Relaxed structures from a DFT study of cyclo[CH2CHCHCHCH2CHCHCH] adsorbed on Al-terminated θ-CuAl2(001)

They can include metastable forms and reference structures, such as a clean host or a free molecule. Learned potentials proposed many of the starting structures, and made any amorphous part.

A slab (Al64C8Cu24H10), relaxed in rev-vdW-DF2 with the first 48 atoms held:
106
Lattice="12.0884 0 0 0 12.0884 0 0 0 25" pbc="T T F"
Al 3.979 0.957 6
Al 10.023 0.957 6
Al 0.957 2.065 6
Al 7.001 2.065 6
Al 5.088 3.979 6
Al 11.132 3.979 6
Al 2.065 5.088 6
Al 8.11 5.088 6
Al 3.979 7.001 6
Al 10.023 7.001 6
Al 0.957 8.11 6
Al 7.001 8.11 6
Al 5.088 10.023 6
Al 11.132 10.023 6
Al 2.065 11.132 6
Al 8.11 11.132 6
Cu 0 0 7.218
Cu 6.044 0 7.218
Cu 3.022 3.022 7.218
Cu 9.066 3.022 7.218
Cu 0 6.044 7.218
Cu 6.044 6.044 7.218
Cu 3.022 9.066 7.218
Cu 9.066 9.066 7.218
Al 2.065 0.957 8.435
Al 8.11 0.957 8.435
Al 5.088 2.065 8.435
Al 11.132 2.065 8.435
Al 0.957 3.979 8.435
Al 7.001 3.979 8.435
Al 3.979 5.088 8.435
Al 10.023 5.088 8.435
Al 2.065 7.001 8.435
Al 8.11 7.001 8.435
Al 5.088 8.11 8.435
Al 11.132 8.11 8.435
Al 0.957 10.023 8.435
Al 7.001 10.023 8.435
Al 3.979 11.132 8.435
Al 10.023 11.132 8.435
Cu 0 0 9.653
Cu 6.044 0 9.653
Cu 3.022 3.022 9.653
Cu 9.066 3.022 9.653
Cu 0 6.044 9.653
Cu 6.044 6.044 9.653
Cu 3.022 9.066 9.653
Cu 9.066 9.066 9.653
Al 3.972 0.915 10.734
Al 2.072 5.129 10.734
Al 10.03 0.944 10.826
Al 0.954 2.081 10.829
Al 6.986 2.06 10.82
Al 5.091 3.963 10.829
Al 11.146 3.984 10.82
Al 8.102 5.1 10.826
Al 3.97 7.028 10.823
Al 10.008 7.004 10.832
Al 0.968 8.126 10.825
Al 6.972 8.113 10.778
Al 5.076 10.006 10.825
Al 11.16 10.019 10.778
Al 2.074 11.104 10.823
Al 8.124 11.128 10.832
Cu 3.022 3.022 12.109
Cu 9.066 3.022 12.13
Cu 12.076 6.106 12.139
Cu 3.022 9.066 12.146
Cu 9.066 9.066 12.125
Cu 6.056 12.027 12.14
Cu 0.061 0.006 12.153
Cu 5.983 6.037 12.153
Al 2.327 0.793 12.928
Al 3.717 5.251 12.928
Al 11.246 8.314 13.018
Al 6.886 9.818 13.018
Al 8.176 0.897 13.092
Al 5.066 1.994 13.113
Al 11.218 2.161 13.085
Al 6.914 3.883 13.085
Al 0.978 4.05 13.113
Al 9.957 5.147 13.092
Al 8.071 6.991 13.114
Al 10.061 11.141 13.114
Al 1.855 7.224 13.39
Al 4.934 7.979 13.38
Al 1.109 10.152 13.38
Al 4.188 10.908 13.391
C 1.978 7.514 15.538
C 4.064 10.616 15.539
H 3.559 6.117 15.558
C 3.364 7.195 15.605
C 4.543 7.97 15.564
C 1.499 10.16 15.563
C 2.678 10.934 15.605
H 2.483 12.012 15.559
H 1.375 6.623 15.78
H 5.424 7.35 15.789
H 0.618 10.78 15.789
H 4.667 11.507 15.781
H 0.243 8.563 16.123
C 1.327 8.757 16.142
C 4.714 9.372 16.143
H 5.799 9.567 16.124
H 1.602 8.802 17.216
H 4.439 9.328 17.216

A slab (Al64C8Cu24H10), relaxed in rev-vdW-DF2 with the first 48 atoms held:
106
Lattice="12.0884 0 0 0 12.0884 0 0 0 25" pbc="T T F"
Al 3.979 0.957 6
Al 10.023 0.957 6
Al 0.957 2.065 6
Al 7.001 2.065 6
Al 5.088 3.979 6
Al 11.132 3.979 6
Al 2.065 5.088 6
Al 8.11 5.088 6
Al 3.979 7.001 6
Al 10.023 7.001 6
Al 0.957 8.11 6
Al 7.001 8.11 6
Al 5.088 10.023 6
Al 11.132 10.023 6
Al 2.065 11.132 6
Al 8.11 11.132 6
Cu 0 0 7.218
Cu 6.044 0 7.218
Cu 3.022 3.022 7.218
Cu 9.066 3.022 7.218
Cu 0 6.044 7.218
Cu 6.044 6.044 7.218
Cu 3.022 9.066 7.218
Cu 9.066 9.066 7.218
Al 2.065 0.957 8.435
Al 8.11 0.957 8.435
Al 5.088 2.065 8.435
Al 11.132 2.065 8.435
Al 0.957 3.979 8.435
Al 7.001 3.979 8.435
Al 3.979 5.088 8.435
Al 10.023 5.088 8.435
Al 2.065 7.001 8.435
Al 8.11 7.001 8.435
Al 5.088 8.11 8.435
Al 11.132 8.11 8.435
Al 0.957 10.023 8.435
Al 7.001 10.023 8.435
Al 3.979 11.132 8.435
Al 10.023 11.132 8.435
Cu 0 0 9.653
Cu 6.044 0 9.653
Cu 3.022 3.022 9.653
Cu 9.066 3.022 9.653
Cu 0 6.044 9.653
Cu 6.044 6.044 9.653
Cu 3.022 9.066 9.653
Cu 9.066 9.066 9.653
Al 10.018 0.951 10.809
Al 0.96 2.064 10.78
Al 6.964 2.099 10.812
Al 11.167 3.965 10.798
Al 2.109 5.09 10.773
Al 8.092 5.079 10.83
Al 3.988 7.013 10.775
Al 10.008 6.964 10.799
Al 6.956 8.129 10.828
Al 11.157 9.98 10.793
Al 5.044 10.054 10.85
Al 8.134 11.146 10.788
Al 3.969 0.92 10.893
Al 5.057 3.997 10.889
Al 1.005 8.076 10.907
Al 2.081 11.154 10.889
Cu 3.05 2.991 12.081
Cu 9.092 3.037 12.125
Cu 9.046 9.042 12.108
Cu 6.08 12.082 12.061
Cu 12.067 12.079 12.095
Cu 0.097 6.003 12.163
Cu 5.977 6.036 12.192
Cu 3.013 9.119 12.222
Al 11.203 2.167 13.039
Al 2.461 6.688 13.037
Al 8.173 0.92 13.075
Al 6.968 3.908 13.057
Al 10.049 5.124 13.106
Al 8.14 6.939 13.084
Al 11.098 8.054 13.123
Al 5.126 8.177 13.123
Al 0.811 9.942 13.086
Al 7.014 10.041 13.11
Al 9.999 11.119 13.105
Al 1.793 1.221 13.241
Al 5.116 1.979 13.202
Al 1.081 3.976 13.232
Al 4.228 11.055 13.425
Al 4.206 4.621 13.634
C 3.803 0.19 15.102
C 2.32 0.577 15.052
C 4.834 1.324 15.075
H 1.748 11.717 15.13
H 5.811 0.845 15.286
C 4.02 3.849 15.602
C 2.574 3.942 15.825
H 2.188 4.971 15.851
C 4.754 2.554 16.023
C 1.628 2.976 16.007
H 3.977 11.632 15.993
H 4.491 4.702 16.129
C 1.777 1.481 16.203
H 5.803 2.855 16.184
H 0.614 3.352 16.182
H 0.77 1.106 16.447
H 4.38 2.25 17.021
H 2.388 1.297 17.107

A slab (Al64C8Cu24H10), relaxed in rev-vdW-DF2 with the first 48 atoms held:
106
Lattice="12.0884 0 0 0 12.0884 0 0 0 25" pbc="T T F"
Al 3.979 0.957 6
Al 10.023 0.957 6
Al 0.957 2.065 6
Al 7.001 2.065 6
Al 5.088 3.979 6
Al 11.132 3.979 6
Al 2.065 5.088 6
Al 8.11 5.088 6
Al 3.979 7.001 6
Al 10.023 7.001 6
Al 0.957 8.11 6
Al 7.001 8.11 6
Al 5.088 10.023 6
Al 11.132 10.023 6
Al 2.065 11.132 6
Al 8.11 11.132 6
Cu 0 0 7.218
Cu 6.044 0 7.218
Cu 3.022 3.022 7.218
Cu 9.066 3.022 7.218
Cu 0 6.044 7.218
Cu 6.044 6.044 7.218
Cu 3.022 9.066 7.218
Cu 9.066 9.066 7.218
Al 2.065 0.957 8.435
Al 8.11 0.957 8.435
Al 5.088 2.065 8.435
Al 11.132 2.065 8.435
Al 0.957 3.979 8.435
Al 7.001 3.979 8.435
Al 3.979 5.088 8.435
Al 10.023 5.088 8.435
Al 2.065 7.001 8.435
Al 8.11 7.001 8.435
Al 5.088 8.11 8.435
Al 11.132 8.11 8.435
Al 0.957 10.023 8.435
Al 7.001 10.023 8.435
Al 3.979 11.132 8.435
Al 10.023 11.132 8.435
Cu 0 0 9.653
Cu 6.044 0 9.653
Cu 3.022 3.022 9.653
Cu 9.066 3.022 9.653
Cu 0 6.044 9.653
Cu 6.044 6.044 9.653
Cu 3.022 9.066 9.653
Cu 9.066 9.066 9.653
Al 9.985 0.963 10.78
Al 0.948 2.079 10.804
Al 11.141 3.965 10.804
Al 2.103 5.081 10.78
Al 3.988 6.971 10.787
Al 10.007 6.984 10.787
Al 0.957 8.108 10.846
Al 6.992 8.123 10.809
Al 5.096 10.011 10.809
Al 11.132 10.025 10.846
Al 2.081 11.149 10.787
Al 8.1 11.162 10.787
Al 4 0.976 10.853
Al 6.989 2.075 10.858
Al 5.1 3.969 10.857
Al 8.089 5.069 10.852
Cu 6.026 0.004 12.142
Cu 3.067 3.014 12.141
Cu 9.021 3.03 12.141
Cu 0.064 6.047 12.121
Cu 6.062 6.041 12.142
Cu 3.013 9 12.127
Cu 9.075 9.133 12.127
Cu 12.025 12.086 12.121
Al 2.334 6.726 13.036
Al 9.754 11.408 13.037
Al 2.046 0.89 13.055
Al 11.137 2.107 13.085
Al 0.95 3.937 13.085
Al 10.043 5.155 13.055
Al 8.188 7.023 13.064
Al 5.12 8.122 13.107
Al 11.161 8.132 13.104
Al 0.928 10.001 13.104
Al 6.968 10.011 13.107
Al 3.9 11.11 13.064
Al 5.078 2.018 13.273
Al 7.01 4.027 13.272
Al 7.846 1.192 13.476
Al 4.242 4.853 13.476
H 4.08 0.933 15.438
C 4.802 1.761 15.449
H 3.048 2.932 15.418
H 9.041 3.114 15.417
C 7.287 4.285 15.449
H 8.009 5.113 15.437
C 7.472 1.718 15.623
C 4.135 2.999 15.567
C 7.955 3.046 15.567
C 4.617 4.327 15.623
H 8.248 1.014 15.959
H 3.841 5.032 15.957
C 6.096 1.329 16.148
C 5.994 4.717 16.147
H 6.021 5.819 16.149
H 6.068 0.227 16.151
H 6.032 1.627 17.212
H 6.058 4.421 17.212

A slab (Al64C8Cu24H10), relaxed in rev-vdW-DF2 with the first 48 atoms held:
106
Lattice="12.0884 0 0 0 12.0884 0 0 0 25" pbc="T T F"
Al 3.979 0.957 6
Al 10.023 0.957 6
Al 0.957 2.065 6
Al 7.001 2.065 6
Al 5.088 3.979 6
Al 11.132 3.979 6
Al 2.065 5.088 6
Al 8.11 5.088 6
Al 3.979 7.001 6
Al 10.023 7.001 6
Al 0.957 8.11 6
Al 7.001 8.11 6
Al 5.088 10.023 6
Al 11.132 10.023 6
Al 2.065 11.132 6
Al 8.11 11.132 6
Cu 0 0 7.218
Cu 6.044 0 7.218
Cu 3.022 3.022 7.218
Cu 9.066 3.022 7.218
Cu 0 6.044 7.218
Cu 6.044 6.044 7.218
Cu 3.022 9.066 7.218
Cu 9.066 9.066 7.218
Al 2.065 0.957 8.435
Al 8.11 0.957 8.435
Al 5.088 2.065 8.435
Al 11.132 2.065 8.435
Al 0.957 3.979 8.435
Al 7.001 3.979 8.435
Al 3.979 5.088 8.435
Al 10.023 5.088 8.435
Al 2.065 7.001 8.435
Al 8.11 7.001 8.435
Al 5.088 8.11 8.435
Al 11.132 8.11 8.435
Al 0.957 10.023 8.435
Al 7.001 10.023 8.435
Al 3.979 11.132 8.435
Al 10.023 11.132 8.435
Cu 0 0 9.653
Cu 6.044 0 9.653
Cu 3.022 3.022 9.653
Cu 9.066 3.022 9.653
Cu 0 6.044 9.653
Cu 6.044 6.044 9.653
Cu 3.022 9.066 9.653
Cu 9.066 9.066 9.653
Al 3.955 0.936 10.804
Al 0.959 2.093 10.799
Al 7 2.068 10.81
Al 5.095 3.97 10.794
Al 11.156 3.987 10.793
Al 8.117 5.087 10.814
Al 10 6.975 10.791
Al 0.971 8.095 10.827
Al 6.966 8.107 10.803
Al 5.073 9.996 10.798
Al 11.149 10.017 10.793
Al 2.071 11.131 10.819
Al 10.028 0.961 10.862
Al 3.974 6.991 10.912
Al 8.104 11.132 10.853
Al 2.065 5.099 10.954
Cu 12.084 0.054 12.139
Cu 3.003 3.029 12.11
Cu 9.098 3.019 12.134
Cu 0.012 6.067 12.099
Cu 6.053 6.053 12.121
Cu 9.008 9.076 12.12
Cu 6.04 12.063 12.122
Cu 3.011 9.029 12.152
Al 11.086 8.194 13.038
Al 6.756 9.813 13.036
Al 2.114 0.941 13.12
Al 8.137 0.921 13.116
Al 5.113 2.072 13.078
Al 11.364 2.319 13.059
Al 6.984 3.932 13.09
Al 10.064 5.09 13.137
Al 8.17 6.938 13.096
Al 0.908 10.081 13.114
Al 3.958 11.13 13.12
Al 9.993 11.157 13.115
Al 4.075 5.024 13.152
Al 1.662 7.429 13.503
Al 4.901 7.908 13.488
Al 1.138 4.194 13.554
C 3.494 5.09 15.086
C 1.968 5.129 15.209
H 0.246 6.39 15.202
H 3.802 4.054 15.342
C 1.344 6.52 15.282
C 4.632 7.488 15.498
H 5.665 7.755 15.794
H 5.385 5.551 15.939
C 4.388 6.028 15.929
H 4.231 9.57 15.938
C 3.76 8.576 15.979
H 1.647 4.54 16.098
C 2.486 8.554 16.428
C 1.592 7.351 16.571
H 2.057 9.515 16.731
H 0.615 7.707 16.932
H 4.051 6.016 16.984
H 1.969 6.678 17.363
